Relaxed surfaces of SrRu2O4 (P21/m)

Miller indices refer to the conventional cell with roughly a = 5.2 Å, b = 6.1 Å, c = 6.1 Å, beta = 106.8°. A slab's termination, or an adsorbate's site, needn't be the most stable one. Unless it was free, the lattice is the bulk crystal's, which may come from another functional.

A (10-1) slab (24 O, 12 Ru and 6 Sr atoms, net moment 12 μB), relaxed in r2SCAN with the first 16 atoms held:
42
Lattice="5.8556 0 0 0 6.7916 0 0 0 29.1416" pbc="T T F"
Ru 0 2.748 12.281
Ru 2.928 2.748 12.281
Sr 1.464 0.005 13.202
O 0.05 4.638 13.181
O 2.878 4.638 13.181
O 4.392 2.149 13.575
O 1.464 2.381 13.71
Ru 4.392 4.08 14.487
Ru 1.464 4.163 14.655
O 4.392 5.862 15.432
O 1.464 6.094 15.567
Sr 4.392 1.446 15.94
O 2.977 3.605 15.961
O 5.806 3.605 15.961
Ru 0 5.495 16.861
Ru 2.928 5.495 16.861
O 4.769 4.999 8.156
O 0.112 1.499 8.531
Ru 5.848 6.329 8.637
Sr 2.676 3.844 8.743
O 3.04 1.466 8.767
O 1.54 5.857 9.621
Ru 4.559 1.305 9.915
Ru 1.497 1.086 9.995
O 4.309 3.164 10.837
O 1.49 2.999 10.857
O 3.01 0.871 11.384
Sr 4.431 5.525 11.426
O 5.849 0.853 11.478
O 2.922 0.598 17.664
Sr 1.503 2.718 17.716
O 0.083 0.581 17.757
O 1.381 5.079 18.304
O 4.418 5.244 18.284
Ru 4.425 0.365 19.147
Ru 1.632 0.147 19.226
O 4.468 2.386 19.521
Sr 5.604 4.399 20.399
O 0.112 6.777 20.375
Ru 2.92 1.914 20.505
O 3.039 6.744 20.611
O 1.841 3.244 20.986
